Relaxed structures from a DFT study of these cases:
- the reaction Zn* + 2 F* → Zn vacancy + ZnF2(g) at a top Zn atom (originally bonded to 4 F and 1 O) on fluorinated wurtzite ZnO(10-10), with 11.9 F per nm²
- the reaction Zn* + 2 F* + CO(g) → Zn vacancy + ZnF2(CO)(g) at a top Zn atom (originally bonded to 4 F and 1 O) on fluorinated wurtzite ZnO(10-10), with 11.9 F per nm²
- a top Zn atom (originally bonded to 4 F and 1 O) carrying 1 CO on fluorinated wurtzite ZnO(10-10), with 11.9 F per nm²
- the reaction Zn* + CO(g) → Zn(CO)* at a top Zn atom (originally bonded to 4 F and 1 O) on fluorinated wurtzite ZnO(10-10), with 11.9 F per nm²
- the reaction Zn(CO)* + 2 F* → Zn vacancy + ZnF2(CO)(g) at a top Zn atom (originally bonded to 4 F and 1 O) on fluorinated wurtzite ZnO(10-10), with 11.9 F per nm²

They can include metastable forms and reference structures, such as a clean host or a free molecule. Learned potentials proposed many of the starting structures, and made any amorphous part.

A slab (30 F, 48 O and 63 Zn atoms), relaxed in r2SCAN+rVV10 with the first 72 atoms held:
141
Lattice="12.232 0 0 -5.4269 10.9622 0 0 0 32.5" pbc="T T F"
F 7.604 2.604 6
F 3.189 5.344 6
F -1.225 8.085 6
F 6.592 10.825 6
F 5.708 0.108 6.566
F 1.293 2.848 6.566
F 9.11 5.589 6.566
F 4.696 8.329 6.566
Zn 0.763 1.065 7.164
Zn 8.58 3.806 7.164
Zn 4.166 6.546 7.164
Zn -0.249 9.287 7.164
Zn 6.806 1.475 7.353
Zn 2.391 4.216 7.353
Zn -2.023 6.957 7.353
Zn 5.794 9.697 7.353
O 2.419 0.333 7.753
O 10.237 3.073 7.753
O 5.822 5.814 7.753
O 1.407 8.554 7.753
F 8.484 0.379 7.923
F 4.069 3.119 7.923
F -0.345 5.86 7.923
F 7.472 8.6 7.923
O 11.643 0.29 8.563
Zn 10.093 1.431 8.645
O 7.228 3.031 8.563
Zn 5.678 4.171 8.645
O 2.813 5.771 8.563
Zn 1.264 6.912 8.645
O -1.601 8.512 8.563
Zn -3.151 9.652 8.645
Zn 3.641 1.34 8.679
Zn -0.774 4.081 8.679
Zn 7.043 6.822 8.679
Zn 2.629 9.562 8.679
F 5.519 0.695 8.988
F 1.105 3.436 8.988
F 8.922 6.176 8.988
F 4.507 8.917 8.988
Zn 12.2 0.006 10.413
Zn 7.785 2.747 10.413
Zn 3.371 5.487 10.413
Zn -1.044 8.228 10.413
O 9.46 1.704 10.505
O 5.045 4.444 10.505
O 0.63 7.185 10.505
O -3.784 9.925 10.505
O 3.331 1.725 10.573
O -1.083 4.466 10.573
O 6.734 7.206 10.573
O 2.319 9.947 10.573
Zn 6.114 0.017 10.766
Zn 1.699 2.757 10.766
Zn -2.716 5.498 10.766
Zn 5.102 8.238 10.766
Zn 9.171 0.023 11.44
Zn 10.832 2.724 11.447
Zn 4.756 2.763 11.44
Zn 0.342 5.504 11.44
Zn 6.417 5.465 11.447
Zn -4.073 8.244 11.44
Zn 2.002 8.205 11.447
Zn -2.412 10.946 11.447
O 0.27 1.677 11.48
O 6.446 1.766 11.519
O 8.087 4.417 11.48
O 2.031 4.507 11.519
O -2.384 7.247 11.519
O 3.673 7.158 11.48
O -0.742 9.898 11.48
O 5.433 9.988 11.519
O 2.501 0.295 13.319
O 8.642 0.381 13.287
Zn 0.848 1.35 13.346
O 4.215 3.106 13.35
O 10.291 3.051 13.315
Zn 8.609 4.074 13.349
Zn 4.223 6.826 13.345
O 1.478 8.496 13.303
O 7.646 8.581 13.321
Zn -0.212 9.517 13.341
Zn 6.972 1.43 13.382
Zn 2.566 4.162 13.378
O 5.884 5.752 13.355
O -0.179 5.855 13.357
Zn -1.84 6.917 13.372
Zn 6.001 9.655 13.369
Zn 7.344 6.824 14.037
Zn 2.88 9.599 14.019
Zn -0.572 4.137 14.12
O 5.612 0.263 14.155
Zn 3.954 1.333 14.154
O 1.095 3.135 14.208
O 9.003 5.809 14.25
O 4.554 8.59 14.202
O 11.714 0.361 14.335
Zn 10.009 1.35 14.316
O 7.259 3.11 14.335
O 2.853 5.836 14.337
O -1.583 8.561 14.34
Zn 1.157 6.878 14.428
Zn -3.244 9.611 14.407
Zn 5.553 4.087 14.466
F 2.786 1.438 15.846
F 5.21 2.15 15.807
F 6.611 7.28 15.857
F 2.3 10.053 15.866
Zn 5.887 0.179 16.126
O 9.37 1.638 16.1
Zn 1.285 2.78 16.083
F -1.239 4.25 16.085
Zn 9.374 5.456 16.134
Zn 4.87 8.353 16.102
Zn 0.073 0.1 16.214
Zn 7.82 2.821 16.21
Zn 3.427 5.765 16.189
O 0.738 7.395 16.225
Zn -0.881 8.387 16.198
O -3.876 9.847 16.233
O 5.076 4.676 16.408
F 2.457 4.121 16.902
F -2.487 7.247 16.896
F 5.22 10.098 16.909
O 8.054 4.505 17.046
O -0.814 10.091 16.976
O 3.7 7.346 17.13
O 0.208 1.749 17.16
Zn 4.249 3.104 17.2
Zn 6.546 5.633 17.217
Zn 2.046 8.311 17.217
F 7.021 1.312 17.322
Zn 10.7 2.372 17.303
Zn 8.82 0.283 17.526
Zn -2.428 10.943 17.478
Zn -4.012 8.479 17.586
F 3.625 1.741 18.291
F 7.122 7.119 18.328
F 2.553 9.744 18.382
F 9.698 1.562 18.732
F -3.282 9.779 18.804

A molecule (1 C, 2 F, 1 O and 1 Zn atoms), relaxed in r2SCAN+rVV10:
5
pbc="F F F"
Zn 0.415 1.043 0.073
F -0.01 1.318 1.731
F 0.969 1.086 -1.57
C -0.485 -1.203 -0.07
O -0.889 -2.244 -0.165

A slab (30 F, 48 O and 63 Zn atoms), relaxed in r2SCAN+rVV10 with the first 72 atoms held:
141
Lattice="12.232 0 0 -5.4269 10.9622 0 0 0 32.5" pbc="T T F"
F 7.604 2.604 6
F 3.189 5.344 6
F -1.225 8.085 6
F 6.592 10.825 6
F 5.708 0.108 6.566
F 1.293 2.848 6.566
F 9.11 5.589 6.566
F 4.696 8.329 6.566
Zn 0.763 1.065 7.164
Zn 8.58 3.806 7.164
Zn 4.166 6.546 7.164
Zn -0.249 9.287 7.164
Zn 6.806 1.475 7.353
Zn 2.391 4.216 7.353
Zn -2.023 6.957 7.353
Zn 5.794 9.697 7.353
O 2.419 0.333 7.753
O 10.237 3.073 7.753
O 5.822 5.814 7.753
O 1.407 8.554 7.753
F 8.484 0.379 7.923
F 4.069 3.119 7.923
F -0.345 5.86 7.923
F 7.472 8.6 7.923
O 11.643 0.29 8.563
Zn 10.093 1.431 8.645
O 7.228 3.031 8.563
Zn 5.678 4.171 8.645
O 2.813 5.771 8.563
Zn 1.264 6.912 8.645
O -1.601 8.512 8.563
Zn -3.151 9.652 8.645
Zn 3.641 1.34 8.679
Zn -0.774 4.081 8.679
Zn 7.043 6.822 8.679
Zn 2.629 9.562 8.679
F 5.519 0.695 8.988
F 1.105 3.436 8.988
F 8.922 6.176 8.988
F 4.507 8.917 8.988
Zn 12.2 0.006 10.413
Zn 7.785 2.747 10.413
Zn 3.371 5.487 10.413
Zn -1.044 8.228 10.413
O 9.46 1.704 10.505
O 5.045 4.444 10.505
O 0.63 7.185 10.505
O -3.784 9.925 10.505
O 3.331 1.725 10.573
O -1.083 4.466 10.573
O 6.734 7.206 10.573
O 2.319 9.947 10.573
Zn 6.114 0.017 10.766
Zn 1.699 2.757 10.766
Zn -2.716 5.498 10.766
Zn 5.102 8.238 10.766
Zn 9.171 0.023 11.44
Zn 10.832 2.724 11.447
Zn 4.756 2.763 11.44
Zn 0.342 5.504 11.44
Zn 6.417 5.465 11.447
Zn -4.073 8.244 11.44
Zn 2.002 8.205 11.447
Zn -2.412 10.946 11.447
O 0.27 1.677 11.48
O 6.446 1.766 11.519
O 8.087 4.417 11.48
O 2.031 4.507 11.519
O -2.384 7.247 11.519
O 3.673 7.158 11.48
O -0.742 9.898 11.48
O 5.433 9.988 11.519
O 2.463 0.304 13.326
O 8.62 0.352 13.287
O 10.305 3.03 13.337
O 4.236 3.148 13.301
Zn 8.626 4.063 13.342
O 5.9 5.809 13.329
O 1.462 8.505 13.309
O 7.667 8.612 13.31
Zn 0.802 1.369 13.363
Zn 6.973 1.412 13.373
Zn 2.554 4.17 13.389
O -0.179 5.82 13.369
Zn 4.202 6.82 13.354
Zn -1.83 6.901 13.379
Zn -0.214 9.534 13.35
Zn 5.994 9.634 13.368
Zn 3.911 1.383 14.008
Zn 7.355 6.853 14.043
Zn 2.885 9.573 14.051
O 5.543 0.337 14.193
Zn -0.533 4.097 14.176
O 8.989 5.8 14.243
O 4.551 8.579 14.212
O 11.679 0.346 14.327
Zn 9.977 1.329 14.324
O 1.143 3.106 14.274
O 7.243 3.093 14.298
O -1.579 8.564 14.341
Zn 5.572 4.139 14.393
O 2.867 5.821 14.366
Zn 1.177 6.849 14.43
Zn -3.241 9.61 14.427
F 3.338 1.888 15.818
F 6.791 7.56 15.822
F 2.197 10.11 15.854
Zn 5.743 0.016 16.095
O 9.259 1.549 16.116
F -1.33 4.219 16.073
Zn 9.232 5.424 16.134
Zn 4.942 8.226 16.098
Zn 0.111 0.112 16.182
Zn 1.526 2.769 16.179
Zn 7.766 2.799 16.17
O 5.131 4.471 16.24
Zn 3.546 5.608 16.227
O 0.72 7.372 16.208
Zn -0.932 8.287 16.217
O -3.801 9.913 16.275
F -2.56 7.212 16.84
F 6.168 1.778 16.862
F 5.283 10.026 16.892
O 0.182 1.805 17.007
F 2.516 4.136 17.106
O 8.117 4.365 17.149
O 3.691 7.283 17.066
O -0.811 9.946 17.106
Zn 10.665 2.438 17.212
Zn 2.059 8.245 17.182
Zn 9.023 0.146 17.484
Zn 4.433 2.972 17.459
Zn 8.047 8.336 17.469
Zn 6.442 5.134 17.675
Zn -2.452 10.706 17.68
F 6.988 6.928 18.241
F 3.418 1.531 18.285
F 2.57 9.75 18.307
F 9.804 1.481 18.667
F 5.364 4.005 18.816
F -3.417 9.466 18.832

A slab (30 F, 48 O and 63 Zn atoms), relaxed in r2SCAN+rVV10 with the first 72 atoms held:
141
Lattice="12.232 0 0 -5.4269 10.9622 0 0 0 32.5" pbc="T T F"
F 7.604 2.604 6
F 3.189 5.344 6
F -1.225 8.085 6
F 6.592 10.825 6
F 5.708 0.108 6.566
F 1.293 2.848 6.566
F 9.11 5.589 6.566
F 4.696 8.329 6.566
Zn 0.763 1.065 7.164
Zn 8.58 3.806 7.164
Zn 4.166 6.546 7.164
Zn -0.249 9.287 7.164
Zn 6.806 1.475 7.353
Zn 2.391 4.216 7.353
Zn -2.023 6.957 7.353
Zn 5.794 9.697 7.353
O 2.419 0.333 7.753
O 10.237 3.073 7.753
O 5.822 5.814 7.753
O 1.407 8.554 7.753
F 8.484 0.379 7.923
F 4.069 3.119 7.923
F -0.345 5.86 7.923
F 7.472 8.6 7.923
O 11.643 0.29 8.563
Zn 10.093 1.431 8.645
O 7.228 3.031 8.563
Zn 5.678 4.171 8.645
O 2.813 5.771 8.563
Zn 1.264 6.912 8.645
O -1.601 8.512 8.563
Zn -3.151 9.652 8.645
Zn 3.641 1.34 8.679
Zn -0.774 4.081 8.679
Zn 7.043 6.822 8.679
Zn 2.629 9.562 8.679
F 5.519 0.695 8.988
F 1.105 3.436 8.988
F 8.922 6.176 8.988
F 4.507 8.917 8.988
Zn 12.2 0.006 10.413
Zn 7.785 2.747 10.413
Zn 3.371 5.487 10.413
Zn -1.044 8.228 10.413
O 9.46 1.704 10.505
O 5.045 4.444 10.505
O 0.63 7.185 10.505
O -3.784 9.925 10.505
O 3.331 1.725 10.573
O -1.083 4.466 10.573
O 6.734 7.206 10.573
O 2.319 9.947 10.573
Zn 6.114 0.017 10.766
Zn 1.699 2.757 10.766
Zn -2.716 5.498 10.766
Zn 5.102 8.238 10.766
Zn 9.171 0.023 11.44
Zn 10.832 2.724 11.447
Zn 4.756 2.763 11.44
Zn 0.342 5.504 11.44
Zn 6.417 5.465 11.447
Zn -4.073 8.244 11.44
Zn 2.002 8.205 11.447
Zn -2.412 10.946 11.447
O 0.27 1.677 11.48
O 6.446 1.766 11.519
O 8.087 4.417 11.48
O 2.031 4.507 11.519
O -2.384 7.247 11.519
O 3.673 7.158 11.48
O -0.742 9.898 11.48
O 5.433 9.988 11.519
O 2.487 0.292 13.337
O 8.608 0.363 13.277
O 4.256 3.136 13.316
O 5.91 5.813 13.34
O -0.193 5.869 13.298
Zn 4.218 6.821 13.328
O 1.447 8.534 13.301
O 7.68 8.595 13.324
Zn 0.807 1.34 13.362
Zn 6.969 1.436 13.387
O 10.296 3.008 13.35
Zn 2.561 4.123 13.36
Zn 8.63 4.057 13.355
Zn -1.855 6.914 13.39
Zn -0.235 9.565 13.363
Zn 6.006 9.624 13.366
Zn 3.889 1.394 14.092
Zn -0.521 4.119 14.079
Zn 7.4 6.825 14.053
Zn 2.856 9.609 14.063
O 5.546 0.359 14.234
O 1.136 3.094 14.22
O 4.523 8.579 14.207
O 11.691 0.32 14.329
O 2.814 5.838 14.261
O 9.01 5.772 14.289
Zn 9.986 1.304 14.369
O 7.247 3.11 14.352
Zn 5.581 4.146 14.407
Zn 1.119 6.872 14.375
O -1.556 8.556 14.387
Zn -3.234 9.611 14.459
F 3.191 1.976 15.838
F 6.818 7.519 15.829
F -0.814 4.729 15.909
F 2.165 9.918 15.919
Zn 4.953 8.194 16.031
Zn 5.803 0.009 16.128
O 9.155 1.293 16.097
Zn 9.52 5.342 16.147
Zn 3.34 5.491 16.058
Zn 0.065 0.185 16.232
Zn 7.816 2.746 16.196
Zn 1.274 2.872 16.173
O 5.042 4.481 16.234
O 0.843 7.306 16.225
Zn -0.835 8.225 16.246
O -3.838 9.972 16.286
F -2.563 7.215 16.814
F 6.132 1.831 16.86
O -0.118 1.919 16.933
F 5.392 9.876 16.942
F 2.34 4.18 17.099
O 3.931 7.028 17.11
O -0.774 9.911 17.093
O 8.979 3.895 17.157
Zn 2.215 8.061 17.217
Zn 10.374 2.569 17.332
Zn 4.377 2.969 17.427
Zn 8.029 8.329 17.425
Zn 3.681 10.948 17.504
Zn -2.426 10.658 17.653
Zn 5.47 5.758 17.767
F 3.49 1.473 18.281
F 6.858 6.976 18.254
F 2.817 9.468 18.348
F 9.796 1.271 18.732
F 4.921 4.264 18.823
F -3.363 9.379 18.802
